Relaxed surfaces of Pd3Ga2Sn4 (P-3m1)

Miller indices refer to the conventional cell with roughly a = 4.4 Å, c = 10.9 Å. A slab's termination, or an adsorbate's site, needn't be the most stable one. Unless it was free, the lattice is the bulk crystal's, which may come from another functional.

A (0001) slab (2 Ga, 3 Pd and 4 Sn atoms), relaxed in RPBE:
9
Lattice="4.5229 0 0 -2.2615 3.917 0 0 0 23.7401" pbc="T T F"
Sn 2.261 1.306 7.237
Pd 0 2.611 8.289
Sn 0 0 9.156
Ga 0 2.611 11.046
Pd 0 0 11.87
Ga 2.261 1.306 12.694
Sn 0 0 14.584
Pd 2.261 1.306 15.451
Sn 0 2.611 16.503

A (0001) slab with C added as an adsorbate (1 C, 6 Ga, 9 Pd and 12 Sn atoms), relaxed in RPBE with the first 15 atoms held:
28
Lattice="0 7.834 0 -6.7844 3.917 0 0 0 23.7401" pbc="T T F"
Sn -2.261 1.306 5.987
Sn -4.523 5.223 5.987
Sn 0 5.223 5.987
Pd -4.523 2.611 7.039
Pd 0 2.611 7.039
Pd -2.261 6.528 7.039
Sn 0 0 7.906
Sn -2.261 3.917 7.906
Sn -4.523 7.834 7.906
Ga -4.523 2.611 9.796
Ga 0 2.611 9.796
Ga -2.261 6.528 9.796
Pd 0 0 10.62
Pd -2.261 3.917 10.62
Pd -4.523 7.834 10.62
Ga -2.243 1.295 11.076
Ga -4.515 5.237 11.306
Ga -0.008 5.209 11.306
Sn -2.255 4.158 13.333
Sn -4.729 7.708 13.333
Sn -6.612 3.817 13.351
Pd -2.603 1.503 13.62
Pd -0.035 5.15 14.422
Pd -4.478 5.289 14.422
C -1.281 0.74 14.907
Sn -4.546 2.625 15.345
Sn -0.037 2.487 15.59
Sn -2.172 6.623 15.59

A (0001) slab with C added as an adsorbate (1 C, 6 Ga, 9 Pd and 12 Sn atoms), relaxed in RPBE with the first 15 atoms held:
28
Lattice="0 7.834 0 -6.7844 3.917 0 0 0 23.7401" pbc="T T F"
Sn -2.261 1.306 5.987
Sn -4.523 5.223 5.987
Sn 0 5.223 5.987
Pd -4.523 2.611 7.039
Pd 0 2.611 7.039
Pd -2.261 6.528 7.039
Sn 0 0 7.906
Sn -2.261 3.917 7.906
Sn -4.523 7.834 7.906
Ga -4.523 2.611 9.796
Ga 0 2.611 9.796
Ga -2.261 6.528 9.796
Pd 0 0 10.62
Pd -2.261 3.917 10.62
Pd -4.523 7.834 10.62
Ga -2.344 1.374 11.448
Ga -4.534 5.216 11.414
Ga -6.766 9.034 11.448
Sn -0.288 7.667 13.234
Sn -2.37 4.07 13.369
Sn -4.445 7.663 13.369
Pd -4.793 5.067 14.098
Pd -2.361 1.406 14.211
Pd -6.747 9.003 14.211
C -6.135 4.292 15.506
Sn -0.115 2.551 15.573
Sn -4.632 10.375 15.573
Sn -1.348 7.055 15.932

A (0001) slab (6 Ga, 9 Pd and 12 Sn atoms), relaxed in RPBE with the first 15 atoms held:
27
Lattice="0 7.834 0 -6.7844 3.917 0 0 0 23.7401" pbc="T T F"
Sn -2.261 1.306 5.987
Sn -4.523 5.223 5.987
Sn 0 5.223 5.987
Pd -4.523 2.611 7.039
Pd 0 2.611 7.039
Pd -2.261 6.528 7.039
Sn 0 0 7.906
Sn -2.261 3.917 7.906
Sn -4.523 7.834 7.906
Ga -4.523 2.611 9.796
Ga 0 2.611 9.796
Ga -2.261 6.528 9.796
Pd 0 0 10.62
Pd -2.261 3.917 10.62
Pd -4.523 7.834 10.62
Ga -4.527 5.22 11.393
Ga -0.005 5.22 11.404
Ga -2.265 9.138 11.394
Sn -2.285 3.903 13.331
Sn -4.528 7.82 13.331
Sn -0.013 7.834 13.331
Pd -4.537 5.214 14.22
Pd -0.016 5.213 14.189
Pd -2.275 9.13 14.22
Sn -0.012 2.611 15.268
Sn -2.267 6.516 15.269
Sn -4.542 10.433 15.268

A (0001) slab with CH3 added as an adsorbate (1 C, 6 Ga, 3 H, 9 Pd and 12 Sn atoms), relaxed in RPBE with the first 15 atoms held:
31
Lattice="0 7.834 0 -6.7844 3.917 0 0 0 23.7401" pbc="T T F"
Sn -2.261 1.306 5.987
Sn -4.523 5.223 5.987
Sn 0 5.223 5.987
Pd -4.523 2.611 7.039
Pd 0 2.611 7.039
Pd -2.261 6.528 7.039
Sn 0 0 7.906
Sn -2.261 3.917 7.906
Sn -4.523 7.834 7.906
Ga -4.523 2.611 9.796
Ga 0 2.611 9.796
Ga -2.261 6.528 9.796
Pd 0 0 10.62
Pd -2.261 3.917 10.62
Pd -4.523 7.834 10.62
Ga -2.249 1.313 11.302
Ga -4.536 5.23 11.302
Ga 0 5.208 11.302
Sn -2.289 3.933 13.329
Sn -4.495 7.85 13.329
Sn 0 7.802 13.329
Pd -2.253 1.311 14.138
Pd -4.532 5.228 14.138
Pd 0 5.213 14.138
Sn 0 2.611 15.082
Sn -4.523 2.611 15.245
Sn -2.261 6.528 15.245
C 0 2.611 17.3
H 0 1.571 17.645
H -0.901 3.132 17.645
H -5.883 7.049 17.645
